Relaxed surfaces of ClCN (Pmmn)

Miller indices refer to the conventional cell with roughly a = 5.5 Å, b = 3.8 Å, c = 5.7 Å. A slab's termination, or an adsorbate's site, needn't be the most stable one. Unless it was free, the lattice is the bulk crystal's, which may come from another functional.

A (010) slab (8 C, 8 Cl and 8 N atoms), relaxed in r2SCAN+rVV10:
24
Lattice="5.6516 0 0 0 5.3668 0 0 0 26.7363" pbc="T T F"
Cl 0.847 2.683 6.704
C 2.461 2.683 6.736
N 3.619 2.683 6.759
N 2.01 0 8.638
C 3.169 0 8.645
Cl 4.78 0 8.651
Cl 0.844 2.683 10.539
C 2.456 2.683 10.54
N 3.615 2.683 10.54
N 2.036 0 12.425
C 3.195 0 12.426
Cl 4.807 0 12.427
Cl 0.845 2.683 14.31
C 2.456 2.683 14.31
N 3.615 2.683 14.311
N 2.037 0 16.197
C 3.196 0 16.197
Cl 4.807 0 16.197
Cl 0.871 2.683 18.085
C 2.482 2.683 18.091
N 3.642 2.683 18.099
N 2.032 0 19.977
C 3.19 0 20
Cl 4.805 0 20.032

A (010) slab (16 C, 16 Cl and 16 N atoms), relaxed in r2SCAN+rVV10:
48
Lattice="5.6516 0 0 0 10.7335 0 0 0 28.6215" pbc="T T F"
Cl 0.848 2.683 6.693
C 2.462 2.683 6.718
N 3.62 2.683 6.732
N 2.029 5.38 8.615
C 3.188 5.388 8.608
Cl 4.8 5.402 8.597
N 2.029 10.72 8.615
C 3.188 10.712 8.608
Cl 4.8 10.698 8.597
Cl 0.85 2.683 10.5
C 2.462 2.683 10.501
N 3.621 2.683 10.501
Cl 0.845 8.05 10.531
C 2.456 8.05 10.532
N 3.615 8.05 10.53
N 2.036 0.003 12.427
C 3.195 0.003 12.425
Cl 4.807 0.003 12.425
N 2.036 5.364 12.427
C 3.195 5.364 12.425
Cl 4.807 5.363 12.425
Cl 0.846 2.683 14.313
C 2.458 2.683 14.315
N 3.617 2.683 14.316
Cl 0.846 8.05 14.308
C 2.458 8.05 14.307
N 3.617 8.05 14.305
N 2.036 5.37 16.195
C 3.195 5.37 16.196
Cl 4.807 5.37 16.197
N 2.036 10.731 16.195
C 3.195 10.73 16.196
Cl 4.807 10.73 16.197
Cl 0.845 2.683 18.09
C 2.456 2.683 18.09
N 3.615 2.683 18.091
Cl 0.85 8.05 18.121
C 2.462 8.05 18.12
N 3.621 8.05 18.12
N 2.029 0.013 20.006
C 3.188 0.021 20.013
Cl 4.8 0.035 20.025
C 3.188 5.345 20.013
Cl 4.8 5.332 20.025
N 2.029 5.354 20.006
Cl 0.848 8.05 21.928
C 2.462 8.05 21.904
N 3.62 8.05 21.89

A (110) slab (10 C, 10 Cl and 10 N atoms), relaxed in r2SCAN+rVV10:
30
Lattice="5.6516 0 0 0 6.5588 0 0 0 25.8805" pbc="T T F"
Cl 0.863 3.264 6.72
C 2.476 3.263 6.734
N 3.634 3.263 6.742
N 2.017 6.543 6.742
C 3.176 6.542 6.734
Cl 4.789 6.543 6.72
N 2.042 2.17 9.843
C 3.201 2.169 9.844
Cl 4.813 2.167 9.843
Cl 0.839 5.446 9.843
C 2.451 5.448 9.844
N 3.61 5.45 9.843
Cl 0.853 1.055 12.94
C 2.465 1.055 12.94
N 3.624 1.055 12.94
N 2.028 4.335 12.94
C 3.187 4.335 12.94
Cl 4.799 4.335 12.94
Cl 0.839 3.223 16.037
C 2.451 3.222 16.037
N 3.61 3.22 16.037
N 2.042 6.499 16.037
C 3.201 6.501 16.037
Cl 4.813 6.503 16.037
N 2.017 2.127 19.139
C 3.176 2.127 19.146
C 2.476 5.407 19.146
N 3.634 5.406 19.139
Cl 4.789 2.126 19.161
Cl 0.863 5.406 19.161

A (100) slab (8 C, 8 Cl and 8 N atoms), relaxed in r2SCAN+rVV10:
24
Lattice="3.7704 0 0 0 5.6516 0 0 0 32.3237" pbc="T T F"
N 1.885 1.998 6.749
C 1.885 3.156 6.732
Cl 1.885 4.771 6.704
Cl 0 0.848 9.445
C 0 2.46 9.438
N 0 3.619 9.433
N 1.885 2.04 12.134
C 1.885 3.199 12.135
Cl 1.885 4.811 12.135
Cl 0 0.853 14.82
C 0 2.465 14.82
N 0 3.624 14.82
N 1.885 2.028 17.504
C 1.885 3.187 17.504
Cl 1.885 4.799 17.504
Cl 0 0.841 20.189
C 0 2.453 20.189
N 0 3.612 20.19
N 1.885 2.033 22.891
C 1.885 3.192 22.885
Cl 1.885 4.804 22.879
Cl 0 0.881 25.62
C 0 2.496 25.591
N 0 3.654 25.575

A (310) slab (16 C, 16 Cl and 16 N atoms), relaxed in r2SCAN+rVV10:
48
Lattice="5.6516 0 0 0 12.5197 0 0 0 24.8536" pbc="T T F"
N 1.978 0.01 6.746
C 3.136 0.015 6.73
Cl 4.751 0.023 6.704
Cl 0.901 6.283 6.704
C 2.515 6.274 6.73
N 3.673 6.27 6.746
N 2.048 3.424 8.372
C 3.207 3.42 8.366
Cl 4.82 3.413 8.355
Cl 0.831 9.673 8.355
C 2.445 9.68 8.366
N 3.603 9.684 8.372
Cl 0.829 0.557 9.993
C 2.44 0.558 9.99
N 3.599 0.558 9.987
N 2.053 6.818 9.987
C 3.211 6.817 9.99
Cl 4.823 6.817 9.993
Cl 0.862 3.961 11.615
C 2.474 3.961 11.614
N 3.633 3.961 11.614
N 2.019 10.221 11.614
C 3.178 10.221 11.614
Cl 4.789 10.221 11.615
N 2.019 1.104 13.24
C 3.178 1.104 13.239
Cl 4.789 1.104 13.238
Cl 0.862 7.364 13.238
C 2.474 7.364 13.239
N 3.633 7.364 13.24
N 2.053 4.508 14.867
C 3.211 4.508 14.863
Cl 4.823 4.508 14.86
Cl 0.829 10.768 14.86
C 2.44 10.767 14.863
N 3.599 10.767 14.867
C 2.445 1.645 16.487
N 3.603 1.641 16.482
Cl 0.831 1.653 16.498
N 2.048 7.901 16.482
C 3.207 7.905 16.487
Cl 4.82 7.912 16.498
C 2.515 5.051 18.124
N 3.673 5.055 18.108
N 1.978 11.315 18.108
C 3.136 11.31 18.124
Cl 0.901 5.042 18.15
Cl 4.751 11.302 18.15

A (130) slab (18 C, 18 Cl and 18 N atoms), relaxed in r2SCAN+rVV10:
54
Lattice="5.6516 0 0 0 16.5359 0 0 0 24.5532" pbc="T T F"
Cl 0.848 2.135 6.703
C 2.462 2.144 6.726
N 3.621 2.15 6.739
C 3.191 5.218 7.944
Cl 4.803 5.227 7.933
Cl 0.858 13.461 7.938
N 2.032 5.215 7.95
C 2.472 13.467 7.961
N 3.631 13.471 7.977
Cl 0.854 8.288 9.159
C 2.467 8.278 9.172
N 3.626 8.273 9.18
N 2.036 16.516 9.201
C 3.195 16.517 9.205
Cl 4.806 16.518 9.208
Cl 0.858 3.041 10.412
C 2.469 3.043 10.415
N 3.629 3.046 10.417
N 2.038 11.307 10.447
C 3.197 11.305 10.449
Cl 4.808 11.305 10.452
N 2.028 6.093 11.641
C 3.188 6.092 11.643
Cl 4.799 6.092 11.645
Cl 0.855 14.348 11.668
C 2.466 14.35 11.674
N 3.626 14.35 11.678
N 2.026 0.862 12.875
C 3.185 0.863 12.879
Cl 4.797 0.865 12.885
Cl 0.852 9.121 12.908
C 2.464 9.12 12.911
N 3.623 9.12 12.912
Cl 0.843 3.908 14.101
C 2.454 3.907 14.104
N 3.613 3.906 14.106
N 2.023 12.167 14.136
C 3.182 12.169 14.138
Cl 4.794 12.172 14.141
Cl 0.846 15.231 15.345
C 2.457 15.231 15.348
N 2.026 6.939 15.374
C 3.185 6.935 15.381
Cl 4.798 6.925 15.394
N 3.616 15.233 15.352
N 2.021 1.742 16.576
C 3.179 1.746 16.592
Cl 4.794 1.751 16.615
Cl 0.848 9.986 16.621
C 2.461 9.994 16.609
N 3.62 9.998 16.603
N 2.031 13.062 17.814
C 3.189 13.068 17.828
Cl 4.804 13.077 17.85

A (210) slab (24 C, 24 Cl and 24 N atoms), relaxed in r2SCAN+rVV10:
72
Lattice="5.6516 0 0 0 18.5111 0 0 0 26.6574" pbc="T T F"
Cl 0.855 0.07 6.709
C 2.47 0.059 6.733
N 3.628 0.053 6.748
N 1.989 6.205 7.841
C 3.147 6.211 7.827
Cl 4.762 6.224 7.803
Cl 4.819 15.446 7.818
N 2.047 15.457 7.842
C 3.206 15.452 7.833
Cl 0.826 3.108 8.93
C 2.44 3.115 8.942
N 3.598 3.119 8.95
Cl 0.87 12.344 8.911
C 2.483 12.349 8.925
N 3.641 12.352 8.933
N 2.025 0.016 10.034
C 3.184 0.014 10.035
Cl 4.796 0.012 10.037
N 2.045 9.259 10.046
C 3.204 9.257 10.04
Cl 4.817 9.255 10.029
Cl 0.839 6.168 11.136
C 2.45 6.169 11.132
N 3.609 6.17 11.13
Cl 0.863 15.421 11.134
C 2.475 15.422 11.133
N 3.634 15.422 11.133
N 2.017 3.073 12.233
C 3.176 3.073 12.234
Cl 4.788 3.073 12.235
N 2.042 12.332 12.229
C 3.201 12.332 12.231
Cl 4.813 12.331 12.232
Cl 0.855 9.237 13.327
C 2.466 9.237 13.326
N 3.626 9.237 13.325
Cl 0.855 18.489 13.33
C 2.466 18.489 13.332
N 3.626 18.49 13.332
N 2.017 6.142 14.424
C 3.176 6.142 14.424
Cl 4.788 6.142 14.422
N 2.042 15.394 14.428
C 3.201 15.395 14.427
Cl 4.813 15.395 14.426
Cl 0.839 3.047 15.521
C 2.45 3.046 15.525
N 3.609 3.045 15.527
Cl 0.863 12.306 15.523
C 2.475 12.305 15.524
N 3.634 12.304 15.524
N 2.025 9.2 16.623
C 3.184 9.202 16.623
Cl 4.796 9.204 16.62
N 2.045 18.468 16.611
C 3.204 18.469 16.617
Cl 4.817 18.472 16.629
Cl 0.826 6.108 17.727
C 2.44 6.101 17.715
N 3.598 6.097 17.708
Cl 0.87 15.382 17.747
C 2.483 15.377 17.732
N 3.641 15.374 17.724
N 1.989 3.01 18.816
C 3.147 3.004 18.83
N 2.047 12.269 18.815
C 3.206 12.274 18.824
Cl 4.819 12.28 18.839
Cl 4.762 2.992 18.855
Cl 0.855 9.145 19.948
C 2.47 9.156 19.924
N 3.628 9.162 19.909

A (111) slab (10 C, 10 Cl and 10 N atoms), relaxed in r2SCAN+rVV10:
30
Lattice="6.7938 0 0 -2.0924 6.2161 0 0 0 26.266" pbc="T T F"
Cl 3.853 0.159 6.731
N 3.787 3.592 7.307
C 5.197 0.604 7.496
C 4.748 3.914 7.869
N 6.167 0.925 8.043
Cl -0.702 4.366 8.646
Cl 1.757 1.777 9.462
N 1.69 5.219 10.037
C 3.093 2.225 10.243
C 2.656 5.538 10.594
N 4.055 2.546 10.805
Cl 3.999 5.983 11.367
Cl -0.34 3.35 12.187
N 1.689 0.569 12.751
C 1.002 3.799 12.959
C 2.654 0.892 13.307
N 1.966 4.121 13.515
Cl 3.995 1.341 14.079
Cl 4.358 4.924 14.899
N -0.4 2.145 15.461
C -1.093 5.369 15.672
C 0.562 2.465 16.022
N -0.128 5.688 16.229
Cl 1.898 2.914 16.804
Cl 4.357 0.324 17.62
N 4.282 3.766 18.223
C 5.701 0.777 18.397
C 5.252 4.087 18.77
N -0.131 1.099 18.959
Cl -0.198 4.531 19.535
